Relaxed structures: amorphous Ti67Nb25Si8 oxide

A learned potential made each cell by melting and quenching, and DFT then relaxed it at 0 K.

A cell of the glass, with its volume free (Nb8O68Si3Ti21), relaxed in r2SCAN+rVV10:
100
Lattice="10.8293 0 0 0 10.8293 0 0 0 10.8293" pbc="T T T"
O 9.856 1.206 0.128
O 1.703 9.301 0.242
Nb 0.737 0.258 0.327
O 4.015 5.037 0.447
O 7.078 8.302 0.383
O 8.07 3.449 0.492
O 1.102 6.319 0.848
Ti 0.474 8.1 0.997
O 6.505 5.348 1.068
Ti 7.928 1.814 1.235
O 10.31 9.67 1.432
O 9.985 4.998 1.466
Si 5.035 5.181 1.692
O 6.178 1.757 1.788
Ti 8.198 5.001 1.862
O 0.83 0.813 2.266
O 1.275 3.604 2.272
O 3.493 1.652 2.437
O 4.873 3.833 2.606
O 8.851 1.154 2.711
Ti 0.688 5.351 2.663
Si 4.988 2.215 2.778
O 4.688 6.285 2.825
O 10.667 7.405 2.791
O 8.184 6.549 2.88
Ti 9.967 10.678 2.97
Ti 1.91 2.228 3.146
O 8.012 3.695 3.114
O 2.17 5.921 3.399
Si 9.218 7.584 3.536
O 8.742 9.175 3.544
O 10.46 4.829 4.185
Ti 3.767 5.411 4.173
O 5.333 1.668 4.272
O 2.945 3.591 4.372
Ti 9.048 3.828 4.615
O 10.418 10.68 4.745
O 1.292 1.845 4.969
O 5.309 4.593 5.071
O 9.26 7.455 5.172
O 7.531 0.196 5.497
O 9.441 2.35 5.634
Ti 8.606 9.45 5.592
O 8.152 4.999 5.724
O 3.33 6.41 5.678
Nb 5.838 0.864 5.92
Ti 2.503 2.942 6.009
O 5.111 9.942 5.986
Nb 0.14 0.752 6.371
O 6.854 2.65 6.44
O 0.582 6.615 6.37
O 7.34 8.731 6.512
O 3.704 1.721 6.606
Nb 6.198 4.861 6.614
Ti 9.688 6.138 6.573
O 5.913 6.697 6.699
O 9.937 9.724 6.931
O 2.11 4.505 7.024
O 1.599 10.731 6.979
Ti 5.547 8.471 7.096
O 10.054 4.284 7.197
Nb 2.298 6.507 7.238
Ti 8.468 2.785 7.331
O 1.297 2.236 7.494
O 3.681 8.055 7.619
O 4.87 4.302 7.795
O 5.78 0.665 7.93
O 9.782 1.347 7.881
O 9.2 7.152 8.007
O 7.672 4.343 8.175
Ti 2.766 1.026 8.275
O 1.303 8.114 8.434
Nb 0.597 3.841 8.534
Ti 10.315 8.747 8.515
O 7.756 1.878 8.864
O 0.668 5.727 8.91
O 3.232 5.997 8.895
O 6.069 8.782 8.866
O 3.34 10.266 8.867
O 4.01 2.146 9.159
O 8.541 9.39 9.198
Ti 2.925 8.591 9.28
O 6.471 6.272 9.39
Ti 8.964 0.415 9.489
Nb 3.89 4.31 9.526
O 10.746 10.286 9.451
Nb 5.85 1.469 9.572
O 2.155 3.707 9.697
Ti 7.772 7.586 9.731
Ti 7.198 4.692 9.921
O 1.773 1.174 10.009
O 10.278 3.825 9.952
O 5.775 3.425 10.087
O 10.248 7.708 10.406
Ti 10.505 5.674 10.536
O 8.594 5.943 10.485
Ti 5.568 9.175 10.591
O 5.08 0.107 10.651
O 7.475 0.561 10.749
O 4.092 8.188 10.662

A cell of the glass, with its volume free (Nb8O68Si2Ti22), relaxed in r2SCAN+rVV10:
100
Lattice="10.7275 0 0 0 10.7275 0 0 0 10.7275" pbc="T T T"
O 7.922 6.602 0.132
O 9.505 3.25 0.208
O 1.502 4.58 0.153
O 4.316 3.729 0.591
O 2.014 7.623 0.562
Nb 9.058 8.399 0.789
Ti 0.888 6.001 0.968
O 4.298 8.528 1
O 7.174 9.339 1.068
Ti 8.394 2.219 1.245
Ti 2.749 3.844 1.457
O 7.526 3.998 1.474
Nb 0.784 0.726 1.678
Ti 7.582 5.778 1.79
O 10.336 9.381 1.763
O 9.734 1.195 1.907
O 6.37 1.933 1.883
O 1.725 2.303 1.862
Ti 5.581 3.785 1.948
O 5.807 5.651 1.989
Ti 5.73 9.021 2.117
O 2.257 10.172 2.086
O 10.419 5.457 2.217
O 2.414 5.623 2.208
Ti 2.651 8.477 2.182
O 8.575 7.456 2.378
O 3.88 3.576 2.996
O 5.41 10.454 3.114
O 1.228 7.726 3.26
O 9.576 3.213 3.511
O 6.313 7.871 3.458
O 3.765 7.914 3.556
Nb 6.287 1.385 3.725
O 8.152 5.533 3.713
Ti 10.537 9.052 3.73
O 0.314 0.034 3.856
O 8.114 1.299 3.869
O 6.169 3.408 3.925
Ti 9.945 4.91 3.919
Ti 2.427 6.233 4.052
Ti 8.03 7.355 4.343
O 8.84 9.002 4.319
O 1.207 4.93 4.5
O 4.145 5.593 4.559
O 4.563 1.659 4.711
Ti 4.521 3.64 4.822
Ti 5.031 7.356 4.898
O 9.877 6.702 5.148
Nb 9.283 2.219 5.209
O 2.641 10.587 5.298
O 6.468 0.336 5.601
O 0.505 1.98 5.591
Ti 4.419 0.028 5.745
O 6.789 7.023 5.656
O 0.441 8.972 5.679
Ti 0.969 0.094 5.785
O 9.953 4.067 5.81
O 2.335 7.092 5.809
O 2.958 3.475 5.929
O 4.917 8.94 5.926
O 9.16 0.429 6.133
O 7.815 2.716 6.223
Ti 1.041 3.818 6.224
Nb 0.343 7.206 6.502
Si 7.689 10.639 6.632
O 5.293 3.434 6.67
O 4.743 6.67 6.748
O 7.596 9.067 6.939
O 1.18 5.501 7.15
O 4.186 0.738 7.337
O 1.055 0.194 7.637
Ti 3.08 6.386 7.555
Nb 6.14 7.908 7.601
Ti 6.713 2.589 7.747
O 1.615 2.965 7.812
Nb 3.624 3.078 7.868
O 9.997 7.523 7.935
O 7.284 0.735 8.042
O 7.332 6.738 8.347
O 3.496 4.789 8.452
O 2.081 7.609 8.476
O 10.074 2.281 8.593
O 5.801 9.392 8.778
Ti 0.987 1.438 8.883
O 5.21 2.376 8.901
O 7.691 3.475 8.933
O 9.705 4.989 8.978
O 4.533 7.174 9.039
Ti 8.985 6.594 9.229
Ti 4.357 0.603 9.288
O 2.902 1.833 9.402
Si 9.273 3.454 9.356
O 3.094 9.959 9.554
O 8.572 9.111 9.806
Nb 3.289 8.204 9.931
Ti 7.133 10.382 9.952
O 5.472 0.287 10.625
O 0.741 0.615 10.564
O 7.989 1.09 10.621
O 10.307 7.145 10.684

A cell of the glass, with its volume free (Nb8O68Si3Ti21), relaxed in r2SCAN+rVV10:
100
Lattice="10.8846 0 0 0 10.8846 0 0 0 10.8846" pbc="T T T"
O 4.475 0.081 0.33
O 7.051 2.504 0.305
O 9.921 8.847 0.253
Ti 10.859 10.328 0.408
O 3.467 3.106 1.022
Nb 8.268 3.776 0.951
Ti 6.949 6.698 0.969
Ti 5.403 2.951 1.078
O 9.563 0.447 1.342
O 8.717 5.665 1.319
Nb 1.958 8.142 1.268
O 0.927 4.442 1.548
Ti 1.724 2.851 1.763
O 2.91 6.378 2.006
O 5.488 7.003 1.956
O 8.094 7.827 2.075
O 0.916 9.794 2.098
O 6.368 9.854 2.119
O 6.28 4.146 2.215
O 0.511 7.136 2.156
O 3.467 8.859 2.188
Nb 4.712 10.791 2.228
O 5.484 1.607 2.264
O 2.911 0.885 2.574
O 0.533 1.768 2.712
O 8.832 3.064 2.661
Ti 9.605 1.304 2.884
Ti 1.419 5.55 2.922
Ti 9.32 6.572 2.931
Ti 7.706 9.294 3.215
Ti 4.188 7.016 3.278
O 2.305 3.823 3.514
Nb 1.55 0.007 3.601
O 8.284 0.124 3.814
O 10.563 5.317 3.831
O 8.1 5.55 3.848
Ti 6.127 4.32 4.085
O 9.309 8.119 4.108
O 4.769 10.55 4.131
O 10.598 0.013 4.186
O 5.093 5.759 4.235
O 2.398 6.539 4.394
O 4.868 3.115 4.54
Ti 9.223 4.14 4.59
O 6.703 8.773 4.588
O 2.18 9.599 4.695
O 9.637 2.241 4.862
Ti 3.089 3.005 4.943
O 4.241 8.15 4.958
Si 5.288 9.386 5.133
O 2.015 1.404 5.195
O 7.44 3.648 5.278
Nb 9.3 0.534 5.628
Ti 2.277 7.89 5.587
O 0.483 8.003 5.724
Si 9.767 8.085 5.678
O 2.512 3.913 6.347
O 9.631 4.244 6.348
O 9.313 9.533 6.299
O 7.635 1.079 6.415
O 9.103 6.905 6.534
O 5.518 10.072 6.56
O 4.063 1.489 6.72
O 10.794 0.596 6.857
Ti 8.056 3.136 7.086
Ti 5.804 0.914 7.17
Nb 2.233 1.039 7.158
O 0.66 5.962 7.417
O 2.759 7.573 7.368
O 2.12 10.194 7.559
O 6.284 2.843 7.669
Ti 9.741 5.697 7.794
Ti 1.495 4.434 7.861
O 1.342 2.391 8.208
O 7.943 4.639 8.179
Ti 10.301 10.114 8.155
O 9.144 2.173 8.266
O 5.15 5.582 8.307
O 0.363 8.671 8.587
O 10.712 4.186 8.794
O 8.666 9.623 8.751
O 5.731 0.422 8.885
Nb 6.117 4.372 9.012
Nb 2.291 8.43 8.95
O 3.221 1.078 9.166
O 3.936 9.345 9.233
O 2.619 4.427 9.28
O 9.355 6.666 9.294
Ti 10.537 2.436 9.369
O 10.718 0.382 9.621
Si 4.356 10.853 9.627
Ti 8.725 8.218 9.88
Ti 2.96 2.824 10.024
O 4.882 3.167 10.011
O 2.297 7.241 10.422
O 7.049 7.856 10.506
O 1.692 9.569 10.748
O 6.826 5.054 10.75
O 1.332 2.3 10.881
O 9.645 3.135 10.862

A cell of the glass, with its volume free (Nb8O68Si2Ti22), relaxed in r2SCAN+rVV10:
100
Lattice="10.6057 0 0 0 10.6057 0 0 0 10.6057" pbc="T T T"
O 6.63 3.591 0.108
O 1.084 7.158 0.382
O 6.862 6.455 0.466
O 5.17 8.939 0.572
O 8.674 8.782 0.722
O 8.504 1.732 0.877
Ti 0.388 5.543 0.874
O 2.027 4.447 0.952
Ti 5.03 3.413 1.224
Ti 8.187 10.486 1.295
O 4.583 1.554 1.35
O 10.453 3.549 1.473
O 9.376 6.027 1.545
Nb 4.939 7.041 1.483
O 2.415 10.57 1.525
Ti 8.186 7.359 1.648
O 4.946 5.219 1.976
O 9.955 0.214 2.24
Ti 9.787 2.158 2.434
O 3.446 7.618 2.473
O 6.504 7.672 2.505
Ti 1.479 3.625 2.561
O 7.017 10.603 2.64
Ti 3.424 1.285 2.706
O 1.272 1.788 2.773
O 3.354 3.203 2.91
O 1.171 5.592 2.906
O 0.843 8.426 2.975
Ti 0.997 10.196 2.991
O 5.939 3.108 3.078
O 8.692 8.341 3.384
O 8.374 2.262 3.543
Nb 2.298 6.798 3.769
O 5.036 9.195 3.755
O 10.518 3.487 3.878
O 4.787 1.119 4.035
Ti 6.73 1.665 3.959
O 2.651 10.522 3.965
Nb 6.85 8.905 4.134
Ti 4.663 4.071 4.291
O 3.58 5.607 4.324
O 9.588 6.195 4.539
Ti 10.168 8.047 4.586
O 0.243 10.057 4.845
O 6.134 4.835 5.008
O 6.634 7.255 5.009
Ti 4.151 10.173 4.988
O 7.746 10.545 4.978
O 1.229 7.331 5.202
Nb 10.311 4.694 5.289
O 6.462 2.351 5.722
O 1.544 4.511 5.716
O 1.248 1.688 5.845
O 3.943 3.221 5.77
O 3.301 8.893 6.02
O 6.088 9.308 6.069
O 9.289 8.316 6.179
Si 0.494 0.291 6.251
O 8.975 3.721 6.288
Ti 7.126 4.109 6.298
Ti 2.184 3.045 6.619
O 4.228 0.512 6.765
O 7.546 6.015 6.848
O 4.37 6.738 6.763
Nb 6.12 7.434 6.856
Nb 7.936 10.125 6.866
O 9.638 0.391 6.967
O 10.264 5.643 7.22
O 1.459 10.241 7.381
Nb 5.113 2.122 7.546
Ti 9.06 6.999 7.594
Ti 3.182 9.649 7.617
O 7.001 0.811 7.68
O 6.186 3.761 7.859
O 7.544 8.43 7.918
O 0.866 3.192 8.012
O 3.352 2.649 8.126
Ti 9.928 4.098 8.437
O 4.906 8.853 8.418
O 2.726 5.109 8.508
Nb 3.732 6.592 8.602
O 2.381 8.014 8.552
O 5.775 6.285 8.665
O 9.981 7.917 8.858
O 8.697 2.781 8.967
O 8.548 5.517 9.095
O 5.455 1.62 9.306
O 3.374 10.507 9.6
Ti 6.901 5.274 9.707
Ti 0.874 8.33 9.658
Ti 2.236 3.622 9.758
O 0.369 4.715 9.815
Ti 7.416 1.992 9.941
Ti 5.27 10.019 9.861
O 0.831 10.059 10.198
O 7.101 0.089 10.307
O 1.825 1.94 10.38
O 3.982 3.721 10.434
O 4.033 6.674 10.464
Si 2.127 0.365 10.561

A cell of the glass, with its volume free (Nb8O68Si3Ti21), relaxed in r2SCAN+rVV10:
100
Lattice="10.5514 0 0 0 10.5514 0 0 0 10.5514" pbc="T T T"
O 5.402 4.614 0.083
Nb 1.282 0.075 0.161
Ti 9.666 4.944 0.214
O 0.02 7.957 0.285
O 4.982 9.652 0.346
Ti 1.903 3.003 0.481
O 0.22 3.546 0.481
Ti 8.688 8.047 0.501
O 2.611 9.089 0.608
O 8.259 6.195 0.689
O 8.168 10.006 0.693
O 2.991 6.428 0.761
O 3.779 2.348 1.207
Ti 1.522 7.493 1.175
Nb 7.064 4.581 1.542
O 1.413 1.509 1.63
O 0.402 5.848 1.722
O 0.274 10.03 1.949
O 5.873 3.219 2.205
O 2.354 4.134 2.178
Nb 4.239 9.313 2.171
O 8.735 8.354 2.313
O 7.807 1.278 2.385
O 8.54 3.953 2.473
Nb 8.953 10.255 2.535
O 6.5 5.88 2.655
O 5.566 10.396 2.749
O 1.941 7.962 2.846
Si 1.13 4.963 2.877
O 2.971 10.396 2.929
Nb 3.987 3.153 3.085
O 4.756 7.803 3.183
Nb 1.344 0.803 3.509
O 0.286 3.857 3.71
O 10.044 0.994 3.768
O 4.358 4.808 3.808
Nb 6.623 1.193 3.864
O 2.33 2.282 4.076
O 7.754 10.095 4.13
O 4.847 1.927 4.178
O 1.534 5.836 4.208
Ti 9.033 3.579 4.275
Nb 5.486 6.375 4.352
Ti 1.179 7.875 4.507
O 9.933 7.67 4.625
O 7.587 2.545 4.756
O 8.769 5.276 4.769
O 7.233 7.505 4.827
O 1.406 9.825 4.917
Si 8.69 6.82 5.242
O 6.33 5.054 5.612
Ti 1.101 4.458 5.686
O 4.465 6.92 5.735
Ti 7.105 9.362 5.841
O 6.043 0.353 5.854
O 10.14 3.002 5.87
O 2.04 7.706 6.049
O 2.721 4.976 6.432
O 0.234 5.617 6.603
O 8.622 9.799 6.569
O 3.24 0.648 6.685
O 4.61 3.045 6.679
Ti 1.994 9.68 6.816
O 8.776 6.976 6.863
O 0.375 0.623 7.152
Ti 4.819 1.151 7.183
Si 0.116 2.223 7.213
Ti 6.054 4.452 7.233
O 6.383 8.332 7.193
O 1.532 3.038 7.285
Ti 3.349 6.885 7.308
O 3.575 8.793 7.389
O 0.456 8.771 7.555
Ti 3.232 3.69 7.771
O 6.94 2.907 7.89
Ti 0.058 6.892 7.985
O 4.412 5.212 8.064
Ti 9.64 9.941 8.105
O 6.92 5.655 8.32
Ti 7.429 7.377 8.262
O 9.661 2.496 8.442
O 1.858 6.674 8.415
O 5.229 10.424 8.587
O 7.942 0.362 8.788
O 4.339 2.307 8.904
O 9.121 8.194 8.905
O 2.244 9.986 8.964
Ti 7.999 2.304 9.166
O 10.071 5.632 9.217
O 4.263 7.361 9.181
Ti 3.866 9.223 9.302
O 2.814 4.2 9.721
O 10.279 0.015 9.813
O 1.839 1.674 9.816
O 6.969 8.279 9.922
Ti 3.956 5.685 10.018
Ti 6.707 10.187 10.018
O 6.496 1.6 10.431
O 8.142 3.767 10.414
Ti 5.057 2.708 10.503

A cell of the glass, with its volume free (Nb8O68Si2Ti22), relaxed in r2SCAN+rVV10:
100
Lattice="10.6183 0 0 0 10.6183 0 0 0 10.6183" pbc="T T T"
Nb 2.139 1.05 0.14
O 8.684 9.796 0.127
O 7.664 5.138 0.213
O 1.995 7.166 0.241
O 7.543 1.261 0.414
Ti 5.636 1.488 0.375
Ti 3.509 6.047 0.371
O 4.176 7.891 0.792
O 6.535 8.589 0.779
O 3.901 2.248 0.889
O 1.399 2.699 0.854
O 10.262 5.096 1.302
Ti 2.649 8.961 1.253
O 6.001 3.353 1.372
O 5.055 5.539 1.415
Ti 7.575 10.076 1.518
O 2.88 0.197 1.737
O 2.775 4.73 1.676
O 5.788 0.403 1.989
Nb 0.769 3.876 2.128
Nb 4.332 3.677 2.215
Ti 5.547 7.858 2.28
O 1.607 8.471 2.622
O 8.653 0.21 2.89
O 10.288 2.476 2.861
O 4.225 8.983 2.919
O 7.206 8.588 2.998
Ti 4.329 0.327 3.259
O 3.925 2.219 3.524
O 5.705 6.916 3.823
O 7.807 2.744 3.938
O 1.419 4.107 3.862
O 7.901 5.53 3.877
O 3.146 6.583 3.919
O 5.101 4.34 3.966
Nb 9.217 1.496 4.05
Ti 2.651 8.325 4.133
O 9.435 8.006 4.345
O 2.787 10.386 4.299
O 5.5 0.234 4.64
Ti 6.948 4.202 4.647
Nb 7.559 7.34 4.594
O 0.047 0.505 5.133
Ti 4.419 6.308 5.253
Ti 4.047 3.039 5.366
O 4.11 8.143 5.548
O 2.381 2.165 5.711
O 5.833 2.707 5.72
Ti 1.024 4.183 5.7
O 3.271 4.671 5.669
O 0.456 5.867 5.701
O 1.526 8.418 5.657
Ti 1.897 0.432 5.769
O 8.25 0.727 5.783
O 10.062 3.128 5.794
Ti 10.371 7.563 5.796
O 6.931 8.761 5.812
O 6.327 5.874 5.914
Ti 6.613 10.521 5.992
O 8.651 6.682 6.209
O 7.787 3.859 6.41
O 3.339 10.231 6.833
Ti 9.95 0.057 6.944
Si 9.118 3.02 7.222
O 3.774 6.435 7.196
Ti 3.059 8.234 7.159
O 9.72 8.717 7.213
O 4.222 3.156 7.416
Ti 7.812 5.628 7.416
O 1.009 10.542 7.368
O 5.757 0.754 7.488
O 1.582 4.162 7.508
Ti 6.203 2.897 7.598
Ti 3.233 4.667 7.782
O 10.066 1.816 7.907
O 9.319 4.454 8.046
O 7.847 2.31 8.218
O 1.662 7.634 8.205
O 6.363 4.718 8.343
Ti 4.222 0.158 8.359
O 8.688 10.468 8.418
O 4.162 8.836 8.587
O 6.967 8.52 8.743
O 8.53 6.531 8.901
Ti 8.828 8.611 8.982
O 3 1.326 9.127
O 0.535 5.653 9.498
O 5.722 2.796 9.584
Si 0.97 7.221 9.588
O 3.567 4.815 9.666
Nb 9.092 1.197 9.785
O 5.349 6.499 9.813
Ti 5.566 8.336 9.792
O 10.302 8.097 9.941
Nb 9.489 4.957 10.038
O 5.174 10.574 10.051
O 9.423 3.132 10.23
Nb 6.004 4.666 10.324
O 0.156 0.85 10.393
O 1.995 9.757 10.373
